Relaxed point defects in Ag2GeTeO6 (R3)

Each is one defect in a periodic cell, named by the atoms that it adds and removes. Nearby atoms may have rearranged, and its site needn't be the most stable one. Unless it was free, the lattice is the bulk crystal's, which may come from another functional.

O in place of one Ag atom (Ag11Ge6O37Te6, charge -1), loosely relaxed in r2SCAN:
60
Lattice="-2.5575 -7.3828 5.6811 -7.6724 1.4766 5.6811 -7.6724 -1.4766 -5.6811" pbc="T T T"
O -9.425 -1.543 -2.394
O -9.231 -4.31 -2.304
O -6.719 -3.212 -2.214
O -4.553 -1.433 -2.169
O -9.699 -1.617 -0.95
Ag -2.602 -1.375 -0.855
Ag -10.126 -5.894 -0.802
Ag -12.529 -1.467 -0.776
Ag -7.664 -3.92 -0.151
Ag -5.487 -0.081 -0.125
Ag -12.649 -4.351 -0.042
O -11.132 -7.118 1.202
O -0.977 -1.767 1.231
O -3.072 -0.081 1.221
O -8.655 -6.054 1.297
O -13.675 -2.699 1.31
O -3.544 -2.744 1.253
O -13.35 -0.028 1.322
O -10.792 -4.412 1.362
O -5.745 -4.449 1.355
O -6.136 -1.661 1.397
O -8.581 -2.746 1.527
O -11.207 -1.643 1.452
O -8.283 -0.039 1.451
Te -12.76 -7.367 2.205
Te -7.685 -7.352 2.35
Te -15.29 -2.997 2.313
Ge -2.523 -1.571 2.333
Ge -10.211 -5.891 2.433
Te -5.118 -2.939 2.376
Ge -5.103 -5.879 2.47
Te -10.223 -2.929 2.474
Ge -12.782 -1.463 2.513
Ge -7.658 -1.451 2.565
O -14.335 -7.244 3.311
O -9.251 -7.152 3.449
O -11.841 -6.125 3.354
O -14.674 -4.486 3.392
O -4.061 -1.69 3.422
O -6.683 -6.122 3.477
O -4.479 -4.398 3.485
O -9.681 -4.444 3.564
O -11.817 -2.724 3.583
O -6.619 -2.69 3.591
O -9.241 -1.696 3.633
O -7.028 0.052 3.582
Ag -7.67 -4.47 4.813
Ag -12.806 -4.455 4.855
Ag -10.217 -2.993 5.7
Ag -7.596 1.396 5.655
Ag -12.813 -7.199 5.766
O -6.116 -4.658 6.845
O -8.202 -3.017 6.918
O -8.65 -5.687 6.972
O -13.726 -5.646 7.011
O -11.243 -4.644 7.02
Ge -7.645 -4.461 8.046
Te -10.22 -5.903 8.087
O -9.201 -4.624 9.127
O -11.777 -5.623 9.214

O in place of one Ag atom (Ag11Ge6O37Te6, charge -3), loosely relaxed in r2SCAN:
60
Lattice="-2.5575 -7.3828 5.6811 -7.6724 1.4766 5.6811 -7.6724 -1.4766 -5.6811" pbc="T T T"
O -9.218 -4.281 -2.062
O -6.607 -3.245 -2.051
O -4.434 -1.401 -2.144
O -9.703 -1.486 -1.949
Ag -7.563 -1.521 -0.897
Ag -13.744 -0.568 -0.647
Ag -4.752 -0.139 -0.058
Ag -7.841 -4.559 -0.036
Ag -12.706 -4.322 -0.036
Ag -10.355 -0.032 0.07
O -8.164 -0.123 1.006
O -5.675 -4.443 1.131
O -6.051 -1.753 1.197
O -8.633 -2.776 1.276
O -3.426 -2.651 1.332
O -8.764 -6.087 1.424
O -11.229 -1.688 1.39
O -10.903 -4.456 1.501
O -13.674 -2.72 1.454
O -0.965 -1.618 1.547
O -13.428 -0.044 1.485
O -11.158 -7.178 1.63
O -3.155 -0.035 1.553
Ge -5.095 -5.948 2.126
Te -5.052 -2.988 2.291
Ge -7.607 -1.502 2.284
Te -7.687 -7.339 2.396
Te -15.32 -2.945 2.447
Te -10.183 -2.929 2.421
Te -12.805 -7.389 2.572
Ge -10.247 -5.881 2.624
Ge -12.741 -1.451 2.552
Ge -2.524 -1.504 2.629
O -6.921 0.008 3.114
O -4.402 -4.557 3.237
O -6.59 -6.074 3.339
O -6.67 -2.792 3.361
O -9.15 -1.628 3.405
O -14.476 -7.151 3.516
O -14.789 -4.487 3.477
O -9.161 -7.071 3.647
O -9.583 -4.371 3.583
O -11.689 -2.632 3.612
O -4.155 -1.816 3.558
O -11.829 -6.124 3.718
Ag -12.873 -4.305 4.737
Ag -7.477 -4.46 4.821
Ag -9.781 0.185 4.924
Ag -3.491 -5.34 5.051
Ag -10.093 -2.768 5.667
O -11.206 -4.658 6.618
O -8.512 -5.658 6.732
O -13.917 -5.607 6.781
O -8.141 -2.916 6.916
O -6.022 -4.622 7.08
Te -10.189 -5.928 7.711
Ge -7.674 -4.43 8.01
O -11.896 -5.891 8.595
O -9.346 -4.586 8.801
O -10.654 -5.902 10.919

O in place of one Ag atom (Ag11Ge6O37Te6, charge -2, atomic moments summing to 0.9 μB), loosely relaxed in r2SCAN:
60
Lattice="-2.5575 -7.3828 5.6811 -7.6724 1.4766 5.6811 -7.6724 -1.4766 -5.6811" pbc="T T T"
O -4.432 -1.435 -2.194
O -9.201 -4.247 -2.084
O -6.577 -3.233 -2.082
O -9.656 -1.477 -1.997
Ag -7.556 -1.526 -0.902
Ag -14.309 -0.601 -0.424
Ag -12.643 -4.16 -0.069
Ag -7.812 -4.544 -0.036
Ag -10.314 -0.063 0.042
Ag -4.866 -0.008 -0.016
O -8.117 -0.107 1.022
O -5.638 -4.444 1.129
O -6.02 -1.741 1.193
O -8.594 -2.761 1.265
O -3.394 -2.675 1.313
O -8.725 -6.116 1.389
O -13.675 -2.729 1.43
O -11.196 -1.719 1.365
O -13.372 -0.049 1.445
O -10.849 -4.472 1.48
O -0.927 -1.612 1.508
O -3.165 -0.021 1.545
O -11.113 -7.202 1.601
Ge -5.059 -5.949 2.138
Te -5.021 -2.986 2.267
Ge -7.57 -1.5 2.292
Te -7.641 -7.345 2.367
Te -10.141 -2.947 2.406
Te -12.78 -7.376 2.55
Te -15.308 -2.94 2.454
Ge -12.714 -1.483 2.507
Ge -10.196 -5.892 2.603
Ge -2.503 -1.485 2.587
O -4.37 -4.539 3.215
O -6.923 0.006 3.163
O -6.558 -6.093 3.343
O -6.629 -2.811 3.339
O -9.111 -1.653 3.403
O -14.77 -4.453 3.528
O -4.133 -1.81 3.517
O -14.4 -7.125 3.556
O -9.112 -7.095 3.617
O -9.52 -4.385 3.56
O -11.656 -2.647 3.59
O -11.765 -6.131 3.68
Ag -12.807 -4.336 4.728
Ag -10.261 -0.01 4.798
Ag -7.387 -4.443 4.855
Ag -3.622 -5.159 5.121
O -3.653 -7.401 5.237
Ag -10.036 -2.827 5.652
O -11.172 -4.662 6.648
O -13.851 -5.628 6.792
O -8.491 -5.617 6.789
O -8.151 -2.935 6.986
O -6.008 -4.6 7.091
Te -10.153 -5.928 7.735
Ge -7.644 -4.425 8.105
O -11.832 -5.863 8.653
O -9.321 -4.645 8.916

O in place of one Te atom (Ag12Ge6O37Te5, charge -2, atomic moments summing to 1.9 μB), loosely relaxed in r2SCAN:
60
Lattice="-2.5575 -7.3828 5.6811 -7.6724 1.4766 5.6811 -7.6724 -1.4766 -5.6811" pbc="T T T"
O -9.427 -4.344 -2.352
O -9.511 -1.611 -2.426
O -4.381 -1.448 -2.234
O -6.504 -2.999 -1.876
Ag -10.264 -5.728 -0.879
Ag -7.784 -1.453 -0.867
Ag -7.673 -4.457 -0.807
Ag -12.828 -1.64 -0.798
Ag -2.729 -1.393 -0.82
Ag -10.299 -0.063 -0.018
Ag -15.285 -0.247 0.222
O -1.408 -1.772 0.798
O -11.152 -7.144 1.211
O -3.703 -2.766 1.184
O -3.257 -0.01 1.216
O -8.639 -6.131 1.29
O -10.821 -4.484 1.304
O -5.861 -4.457 1.348
O -8.691 -2.617 1.252
O -11.344 -1.741 1.327
O -6.234 -1.616 1.262
O -8.277 0.129 1.3
O -13.707 -2.804 1.354
O -13.372 -0.078 1.385
O -15.085 -3.088 1.852
Te -12.748 -7.481 2.295
Te -10.248 -2.957 2.345
Te -5.232 -2.906 2.304
Ge -2.522 -1.657 2.3
Te -7.63 -7.391 2.352
Ge -10.188 -5.939 2.392
Ge -7.746 -1.369 2.402
Ge -5.139 -5.828 2.461
Ge -12.858 -1.539 2.608
Ge -15.171 -5.806 2.723
O -4.227 -1.637 3.334
O -9.587 -4.436 3.434
O -6.791 -2.65 3.446
O -9.31 -1.639 3.445
O -7.08 0.08 3.449
O -14.276 -7.341 3.507
O -9.192 -7.171 3.479
O -11.711 -6.279 3.453
O -6.7 -6.125 3.502
O -4.636 -4.335 3.509
O -11.76 -2.793 3.531
O -14.488 -4.731 3.972
Ag -12.469 -4.602 4.939
Ag -7.672 -4.391 4.871
Ag -5.142 -3.032 5.635
Ag -7.833 -7.236 5.702
Ag -9.884 -2.768 5.813
O -13.682 -5.669 7.028
O -8.587 -5.433 7.049
O -11.206 -4.466 7.031
O -6.047 -4.606 7.12
O -7.842 -2.871 7.08
Te -10.188 -5.76 8.08
O -11.779 -5.571 9.168
O -9.196 -4.591 9.267

O in place of one Te atom (Ag12Ge6O37Te5, charge -4), loosely relaxed in r2SCAN:
60
Lattice="-2.5575 -7.3828 5.6811 -7.6724 1.4766 5.6811 -7.6724 -1.4766 -5.6811" pbc="T T T"
O -9.494 -1.64 -2.395
O -9.478 -4.375 -2.318
O -4.345 -1.397 -2.343
O -6.539 -2.883 -2.027
Ag -10.178 -5.895 -0.863
Ag -7.741 -1.401 -0.854
Ag -2.765 -1.337 -0.891
Ag -12.954 -1.691 -0.784
Ag -7.783 -4.285 -0.648
Ag -15.307 -0.314 0.301
O -1.47 -1.781 0.772
O -11.162 -7.148 1.245
O -3.736 -2.782 1.225
O -8.665 -6.075 1.281
O -10.864 -4.486 1.341
O -13.628 -2.83 1.338
O -8.693 -2.68 1.266
O -11.311 -1.727 1.309
O -6.25 -1.653 1.279
O -13.309 -0.005 1.262
O -3.287 0.02 1.276
O -8.351 0.069 1.255
O -5.867 -4.44 1.383
O -14.995 -3.155 1.98
Te -7.623 -7.339 2.296
Ge -2.477 -1.696 2.284
Te -12.744 -7.512 2.355
Ge -10.205 -5.936 2.411
Ge -5.112 -5.818 2.447
Te -10.256 -2.956 2.353
Te -5.234 -2.905 2.354
Ge -7.762 -1.397 2.381
Ge -12.875 -1.499 2.558
Ge -15.08 -5.734 2.86
O -9.176 -7.159 3.445
O -9.3 -1.647 3.429
O -4.26 -1.625 3.371
O -7.075 0.074 3.351
O -11.708 -6.289 3.503
O -6.69 -6.098 3.476
O -9.614 -4.433 3.456
O -4.627 -4.348 3.54
O -11.756 -2.726 3.521
O -6.815 -2.669 3.471
O -14.272 -7.377 3.555
O -14.554 -4.763 4.185
Ag -12.48 -4.45 4.922
Ag -7.693 -4.41 4.905
Ag -12.933 -7.39 5.628
Ag -5.118 -3.125 5.638
Ag -7.753 -7.372 5.651
Ag -9.792 -2.654 5.847
O -8.664 -5.559 6.82
O -13.664 -5.619 7.003
O -11.204 -4.436 6.975
O -6.036 -4.601 7.216
O -7.807 -2.916 7.173
Te -10.163 -5.784 7.936
O -11.719 -5.564 9.094
O -9.148 -4.647 9.129

O in place of one Te atom (Ag12Ge6O37Te5, charge -1, atomic moments summing to 2.8 μB), loosely relaxed in r2SCAN:
60
Lattice="-2.5575 -7.3828 5.6811 -7.6724 1.4766 5.6811 -7.6724 -1.4766 -5.6811" pbc="T T T"
O -9.507 -1.605 -2.384
O -9.501 -4.322 -2.162
O -4.374 -1.436 -2.241
O -6.51 -2.957 -1.861
Ag -10.39 -5.869 -0.862
Ag -7.726 -4.425 -0.898
Ag -12.83 -1.615 -0.81
Ag -7.726 -1.365 -0.846
Ag -2.688 -1.392 -0.791
Ag -10.288 -0.099 -0.002
Ag -15.286 -0.253 0.186
O -1.384 -1.778 0.891
O -11.141 -7.154 1.213
O -3.655 -2.783 1.243
O -8.688 -2.618 1.242
O -3.247 -0.015 1.249
O -8.636 -6.128 1.262
O -10.82 -4.486 1.294
O -5.85 -4.456 1.311
O -11.364 -1.754 1.327
O -6.215 -1.613 1.269
O -8.264 0.118 1.288
O -13.751 -2.8 1.386
O -13.373 -0.081 1.384
O -15.089 -3.106 1.904
Te -12.727 -7.474 2.307
Te -7.622 -7.381 2.328
Te -10.24 -2.958 2.338
Te -5.234 -2.92 2.297
Ge -2.539 -1.625 2.342
Ge -10.17 -5.931 2.381
Ge -5.135 -5.837 2.426
Ge -7.746 -1.378 2.401
Ge -12.847 -1.519 2.613
Ge -15.178 -5.832 2.688
O -9.587 -4.432 3.428
O -6.783 -2.657 3.443
O -4.218 -1.658 3.359
O -9.313 -1.634 3.44
O -7.079 0.083 3.441
O -14.26 -7.312 3.515
O -9.18 -7.161 3.46
O -11.699 -6.264 3.453
O -6.691 -6.119 3.471
O -4.632 -4.353 3.488
O -11.768 -2.793 3.523
O -14.504 -4.707 3.949
Ag -7.664 -4.409 4.844
Ag -12.517 -4.636 4.907
Ag -7.798 -7.236 5.685
Ag -5.173 -2.992 5.651
Ag -9.884 -2.77 5.772
O -13.677 -5.672 6.991
O -8.574 -5.446 7.047
O -11.201 -4.475 7.001
O -6.039 -4.609 7.118
O -7.853 -2.868 7.093
Te -10.194 -5.767 8.061
O -11.778 -5.573 9.151
O -9.195 -4.581 9.244

O in place of one Te atom (Ag12Ge6O37Te5, charge -3, atomic moments summing to 0.9 μB), loosely relaxed in r2SCAN:
60
Lattice="-2.5575 -7.3828 5.6811 -7.6724 1.4766 5.6811 -7.6724 -1.4766 -5.6811" pbc="T T T"
O -9.459 -4.358 -2.352
O -9.495 -1.63 -2.434
O -4.368 -1.43 -2.259
O -6.486 -2.946 -1.89
Ag -10.237 -5.77 -0.86
Ag -7.805 -1.436 -0.851
Ag -2.741 -1.374 -0.865
Ag -7.71 -4.4 -0.812
Ag -12.865 -1.681 -0.78
Ag -10.339 -0.025 -0.045
Ag -15.294 -0.28 0.225
O -1.441 -1.78 0.767
O -11.153 -7.146 1.222
O -3.723 -2.78 1.192
O -8.687 -2.628 1.249
O -3.281 -0.001 1.235
O -8.649 -6.119 1.294
O -10.833 -4.481 1.316
O -11.328 -1.726 1.321
O -6.235 -1.621 1.267
O -8.282 0.126 1.28
O -5.871 -4.452 1.365
O -13.655 -2.829 1.373
O -13.363 -0.061 1.357
O -15.038 -3.119 1.899
Te -12.751 -7.5 2.311
Te -7.634 -7.382 2.342
Te -10.246 -2.948 2.341
Te -5.233 -2.905 2.319
Ge -2.505 -1.669 2.265
Ge -10.196 -5.94 2.4
Ge -7.746 -1.371 2.391
Ge -5.137 -5.822 2.456
Ge -12.865 -1.528 2.603
Ge -15.152 -5.8 2.755
O -4.234 -1.634 3.339
O -9.592 -4.433 3.434
O -9.3 -1.633 3.431
O -7.079 0.08 3.424
O -14.276 -7.374 3.518
O -9.189 -7.163 3.479
O -11.712 -6.288 3.467
O -6.703 -6.115 3.498
O -4.637 -4.338 3.524
O -11.744 -2.765 3.531
O -6.798 -2.651 3.454
O -14.521 -4.77 4.03
Ag -12.478 -4.539 4.93
Ag -7.689 -4.399 4.886
Ag -5.141 -3.077 5.635
Ag -7.808 -7.271 5.689
Ag -9.832 -2.704 5.821
O -13.682 -5.655 7.027
O -8.582 -5.449 7.025
O -11.202 -4.455 7.015
O -6.034 -4.615 7.142
O -7.82 -2.892 7.109
Te -10.18 -5.759 8.051
O -11.771 -5.567 9.144
O -9.198 -4.609 9.251

O in place of one Ge atom (Ag12Ge5O37Te6, charge -2), loosely relaxed in r2SCAN:
60
Lattice="-2.5575 -7.3828 5.6811 -7.6724 1.4766 5.6811 -7.6724 -1.4766 -5.6811" pbc="T T T"
O -6.717 -3.191 -2.264
O -9.567 -1.501 -2.252
O -9.226 -4.265 -2.233
O -4.515 -1.534 -2.249
Ag -10.29 -5.958 -0.917
Ag -12.512 -1.548 -0.767
Ag -7.735 -1.493 -0.531
Ag -12.708 -4.467 -0.025
Ag -7.784 -4.394 -0.029
O -5.951 -1.67 1.042
O -11.176 -7.19 1.245
O -13.784 -2.723 1.21
O -13.339 -0.076 1.243
O -8.31 0.166 1.176
O -8.668 -6.197 1.251
O -10.828 -4.548 1.282
O -5.783 -4.438 1.323
O -8.706 -2.796 1.283
O -3.431 -2.793 1.33
O -11.239 -1.689 1.305
O -0.993 -1.724 1.281
O -3.101 -0.068 1.256
Te -5.145 -2.815 2.207
Te -12.76 -7.427 2.32
Te -7.673 -7.442 2.33
Te -15.325 -2.991 2.319
Ge -10.214 -5.963 2.388
Te -10.188 -2.99 2.35
Ge -12.788 -1.552 2.398
Ge -2.509 -1.512 2.409
Ge -5.157 -5.831 2.484
O -11.977 -2.98 3.267
O -9.269 -7.282 3.406
O -14.336 -7.206 3.439
O -11.805 -6.179 3.429
O -9.593 -4.556 3.417
O -4.091 -1.637 3.388
O -6.748 -6.154 3.493
O -14.736 -4.466 3.454
O -4.699 -4.291 3.508
O -7.482 -1.285 3.484
O -6.873 0.12 3.635
O -6.543 -2.33 3.722
O -9.661 -1.934 3.794
Ag -7.732 -4.313 4.798
Ag -10.243 0.042 4.803
Ag -12.809 -4.441 4.865
Ag -7.637 -7.28 5.584
Ag -10.342 -3.074 5.578
Ag -7.653 1.429 5.628
Ag -12.778 -7.354 5.659
O -13.716 -5.639 7.013
O -8.612 -5.644 6.96
O -6.112 -4.684 6.957
O -8.247 -3.027 6.969
O -11.234 -4.454 7.099
Te -10.259 -5.91 7.958
Ge -7.655 -4.464 8.101
O -9.24 -4.694 9.132
O -11.797 -5.628 9.167

O in place of one Ge atom (Ag12Ge5O37Te6, charge -4), loosely relaxed in r2SCAN:
60
Lattice="-2.5575 -7.3828 5.6811 -7.6724 1.4766 5.6811 -7.6724 -1.4766 -5.6811" pbc="T T T"
O -4.527 -1.439 -2.262
O -9.256 -4.144 -2.199
O -6.741 -3.067 -2.243
O -9.626 -1.424 -2.227
Ag -10.245 -5.895 -0.851
Ag -12.807 -1.505 -0.911
Ag -2.507 -1.33 -0.857
Ag -7.654 -1.482 -0.607
Ag -12.665 -4.305 -0.01
Ag -7.693 -4.329 0.022
Ag -5.15 -0.145 -0.04
Ag -10.163 -0.032 0.021
O -8.889 -2.723 1.03
O -8.13 0.169 0.981
O -8.696 -6.096 1.245
O -5.673 -4.488 1.209
O -3.425 -2.661 1.249
O -13.856 -2.62 1.239
O -6.068 -1.788 1.238
O -11.372 -1.647 1.198
O -11.192 -7.166 1.297
O -10.901 -4.501 1.26
O -1.014 -1.597 1.324
O -13.426 0.037 1.279
O -3.174 0.044 1.291
Te -7.659 -7.334 2.311
Ge -5.028 -5.888 2.317
Te -10.236 -2.873 2.272
Te -5.07 -2.937 2.257
Te -12.8 -7.332 2.367
Ge -10.248 -5.878 2.378
Te -15.37 -2.891 2.369
Ge -12.832 -1.444 2.372
Ge -2.554 -1.42 2.414
O -4.248 -4.447 3.227
O -12.012 -2.87 3.232
O -9.23 -7.126 3.43
O -6.654 -6.082 3.381
O -9.708 -4.425 3.369
O -4.105 -1.638 3.399
O -14.341 -7.091 3.528
O -11.79 -6.126 3.468
O -14.742 -4.339 3.518
O -9.733 -1.661 3.565
O -7.082 0.208 3.617
O -6.206 -3.21 3.867
O -7.572 -2.815 3.958
Ag -12.664 -4.389 4.832
Ag -8.075 -4.72 5.009
Ag -10.183 -2.87 5.541
O -13.755 -5.648 6.893
O -11.152 -4.608 6.9
O -8.471 -5.672 7.036
O -8.286 -2.928 7.046
O -6.095 -4.533 7.059
Te -10.186 -6.009 7.961
Ge -7.679 -4.36 8.171
O -11.84 -5.709 9.003
O -9.293 -4.543 9.06
Ag -10.215 -5.896 11.207

O in place of one Ge atom (Ag12Ge5O37Te6, charge -1, atomic moments summing to 0.9 μB), loosely relaxed in r2SCAN:
60
Lattice="-2.5575 -7.3828 5.6811 -7.6724 1.4766 5.6811 -7.6724 -1.4766 -5.6811" pbc="T T T"
O -9.552 -1.519 -2.262
O -9.22 -4.288 -2.242
O -6.72 -3.214 -2.244
O -4.517 -1.511 -2.225
Ag -10.297 -5.997 -0.925
Ag -12.551 -1.594 -0.77
Ag -7.735 -1.469 -0.536
Ag -12.672 -4.492 -0.037
Ag -7.895 -4.304 -0.011
Ag -10.278 -0.014 -0.031
O -5.923 -1.685 0.961
O -8.356 0.194 1.145
O -3.056 -0.089 1.228
O -11.165 -7.168 1.251
O -8.675 -6.151 1.292
O -5.792 -4.434 1.288
O -13.723 -2.753 1.256
O -3.406 -2.826 1.292
O -0.959 -1.745 1.272
O -13.333 -0.079 1.26
O -10.821 -4.515 1.354
O -11.209 -1.687 1.397
O -8.663 -2.781 1.467
Te -5.137 -2.812 2.159
Te -12.756 -7.443 2.31
Te -7.677 -7.428 2.335
Te -15.308 -3.018 2.316
Ge -10.226 -5.963 2.437
Te -10.202 -2.998 2.44
Ge -12.788 -1.537 2.448
Ge -2.482 -1.528 2.388
Ge -5.176 -5.81 2.462
O -7.465 -1.278 3.219
O -4.087 -1.633 3.332
O -14.351 -7.253 3.41
O -9.27 -7.278 3.423
O -11.828 -6.194 3.444
O -14.739 -4.5 3.437
O -11.942 -2.926 3.399
O -6.747 -6.134 3.486
O -9.656 -4.551 3.539
O -4.716 -4.265 3.484
O -6.58 -2.289 3.632
O -6.938 0.081 3.596
O -9.62 -1.972 3.978
Ag -7.636 -4.28 4.772
Ag -10.192 0.117 4.759
Ag -12.884 -4.506 4.87
Ag -7.602 -7.253 5.582
Ag -10.391 -3.083 5.591
Ag -7.635 1.433 5.631
O -8.629 -5.644 6.926
O -6.108 -4.703 6.942
O -8.245 -3.038 6.941
O -13.724 -5.634 7.007
O -11.23 -4.418 7.07
Te -10.27 -5.895 7.924
Ge -7.653 -4.489 8.075
O -11.798 -5.589 9.134
O -9.238 -4.72 9.115

O in place of one Ge atom (Ag12Ge5O37Te6, charge -3, atomic moments summing to 0.9 μB), loosely relaxed in r2SCAN:
60
Lattice="-2.5575 -7.3828 5.6811 -7.6724 1.4766 5.6811 -7.6724 -1.4766 -5.6811" pbc="T T T"
O -6.711 -3.098 -2.257
O -4.496 -1.434 -2.262
O -9.215 -4.192 -2.234
O -9.59 -1.448 -2.241
Ag -10.243 -5.884 -0.867
Ag -12.855 -1.518 -0.911
Ag -7.702 -1.423 -0.557
Ag -5.045 -0.195 -0.093
Ag -12.705 -4.443 -0.01
Ag -7.678 -4.387 -0.048
O -8.862 -2.795 1.006
O -8.269 0.245 1.038
O -13.78 -2.653 1.236
O -6.029 -1.706 1.214
O -11.313 -1.644 1.232
O -11.2 -7.168 1.286
O -8.72 -6.111 1.256
O -10.925 -4.506 1.291
O -5.745 -4.407 1.289
O -3.403 -2.715 1.277
O -0.978 -1.638 1.293
O -13.392 0.013 1.273
O -3.14 -0.006 1.283
Te -5.058 -2.859 2.246
Te -7.683 -7.348 2.314
Te -15.319 -2.919 2.336
Te -10.2 -2.904 2.262
Te -12.8 -7.371 2.354
Ge -10.265 -5.898 2.392
Ge -5.104 -5.826 2.379
Ge -12.791 -1.455 2.386
Ge -2.499 -1.448 2.408
O -11.925 -2.822 3.301
O -9.261 -7.172 3.426
O -6.727 -6.07 3.414
O -9.69 -4.461 3.392
O -4.508 -4.344 3.407
O -4.061 -1.638 3.406
O -14.355 -7.134 3.497
O -11.822 -6.138 3.456
O -14.695 -4.376 3.47
O -9.519 -1.771 3.565
O -7.157 0.265 3.65
O -7.519 -3.153 3.708
O -6.334 -2.52 3.845
Ag -10.078 0.043 4.752
Ag -12.649 -4.389 4.851
Ag -8.023 -4.87 5.001
Ag -10.152 -2.911 5.539
Ag -12.817 -7.362 5.666
O -13.772 -5.582 6.929
O -8.538 -5.678 7.04
O -6.118 -4.612 7.008
O -11.207 -4.48 6.988
O -8.221 -2.949 6.982
Te -10.252 -5.942 7.992
Ge -7.684 -4.388 8.146
O -11.881 -5.606 9.075
O -9.298 -4.492 9.052
Ag -10.216 -5.849 11.239

Ag in place of one O atom (Ag13Ge6O35Te6, charge +1), loosely relaxed in r2SCAN:
60
Lattice="-2.5575 -7.3828 5.6811 -7.6724 1.4766 5.6811 -7.6724 -1.4766 -5.6811" pbc="T T T"
O -9.762 -1.432 -2.277
O -9.354 -4.143 -2.061
O -4.565 -1.428 -2.135
O -6.723 -3.177 -2.016
Ag -10.337 -5.892 -0.874
Ag -7.886 -1.433 -0.927
Ag -2.522 -1.413 -0.78
Ag -12.083 -1.325 -0.816
Ag -12.665 -4.253 -0.034
Ag -7.801 -4.495 0.139
Ag -10.562 -8.321 0.437
O -8.736 -2.611 1.197
O -6.158 -1.74 1.16
O -3.268 -0.149 1.199
O -8.235 0.066 1.219
O -5.761 -4.499 1.267
O -3.515 -2.78 1.346
O -11.372 -1.579 1.331
O -8.919 -6.179 1.391
O -10.826 -4.399 1.46
O -13.815 -2.727 1.504
O -1.001 -1.64 1.467
O -13.587 -0.006 1.455
Te -12.747 -7.362 2.073
Te -5.183 -2.971 2.29
Ge -7.677 -1.419 2.261
Te -7.739 -7.373 2.436
Ge -5.17 -5.915 2.436
Te -10.268 -2.777 2.355
Ge -2.658 -1.46 2.453
Te -15.427 -2.932 2.59
Ge -12.873 -1.42 2.555
Ge -10.122 -5.656 2.753
O -14.278 -7.135 3.28
O -6.797 -2.715 3.339
O -6.967 0.007 3.296
O -11.754 -6.104 3.388
O -4.257 -1.711 3.449
O -9.253 -1.49 3.357
O -6.744 -6.074 3.46
O -4.603 -4.417 3.461
O -11.789 -2.622 3.532
O -14.799 -4.431 3.625
O -9.541 -4.157 3.593
O -9.225 -7.029 3.67
Ag -12.758 -4.259 4.84
Ag -7.457 -4.314 4.914
Ag -7.059 -0.595 5.293
Ag -12.595 -6.978 5.52
Ag -7.794 -7.282 5.709
Ag -10.147 -2.923 5.677
O -6.199 -4.462 6.883
O -13.852 -5.681 7.006
O -8.677 -5.517 6.956
O -11.315 -4.615 6.981
O -8.36 -2.884 7.155
Te -10.234 -5.833 8.026
Ge -7.672 -4.382 8.128
O -11.81 -5.671 9.157
O -9.252 -4.659 9.21

Ag in place of one O atom (Ag13Ge6O35Te6, charge +3), loosely relaxed in r2SCAN:
60
Lattice="-2.5575 -7.3828 5.6811 -7.6724 1.4766 5.6811 -7.6724 -1.4766 -5.6811" pbc="T T T"
O -9.243 -4.219 -2.253
O -6.692 -3.143 -2.275
O -4.402 -1.47 -2.326
O -9.654 -1.507 -2.123
Ag -10.278 -5.864 -0.88
Ag -12.751 -1.538 -0.839
Ag -7.633 -1.544 -0.832
Ag -7.863 -4.406 -0.11
Ag -5.096 -0.067 -0.128
Ag -12.739 -4.422 -0.012
Ag -10.207 -0.115 0.027
O -5.744 -4.271 1.076
O -13.366 -0.083 1.24
O -8.706 -6.135 1.296
O -13.739 -2.735 1.267
O -8.616 -2.727 1.342
O -3.512 -2.646 1.26
O -11.242 -1.763 1.286
O -1.038 -1.654 1.268
O -8.253 -0.048 1.333
O -11.18 -7.207 1.404
O -10.814 -4.526 1.358
O -6.142 -1.543 1.375
O -3.18 0.021 1.387
Ge -5.304 -5.73 2.05
Te -7.668 -7.436 2.249
Te -15.346 -2.926 2.299
Te -5.108 -2.856 2.303
Te -10.231 -2.99 2.371
Ge -12.773 -1.514 2.407
Te -12.77 -7.379 2.511
Ge -10.185 -5.932 2.504
Ge -7.713 -1.521 2.493
Ge -2.545 -1.467 2.455
O -6.572 -6.154 3.323
O -4.538 -4.477 3.254
O -9.13 -7.182 3.498
O -14.787 -4.369 3.492
O -9.609 -4.435 3.519
O -6.663 -2.75 3.465
O -11.791 -2.728 3.493
O -9.273 -1.707 3.501
O -4.117 -1.736 3.5
O -14.378 -7.113 3.554
O -11.723 -6.184 3.596
O -7.172 0.037 3.578
Ag -12.788 -4.419 4.683
Ag -7.651 -4.393 4.829
Ag -10.291 -0.119 4.864
Ag -5.055 -6.025 5.107
Ag -10.28 -3.053 5.707
O -13.808 -5.604 6.761
O -8.487 -5.671 6.953
O -8.261 -3.008 6.973
O -6.034 -4.598 7.087
O -11.298 -4.795 7.192
Te -10.028 -5.988 7.952
Ge -7.604 -4.364 8.155
O -9.297 -4.666 9.123
Ag -10.226 -5.897 11.338
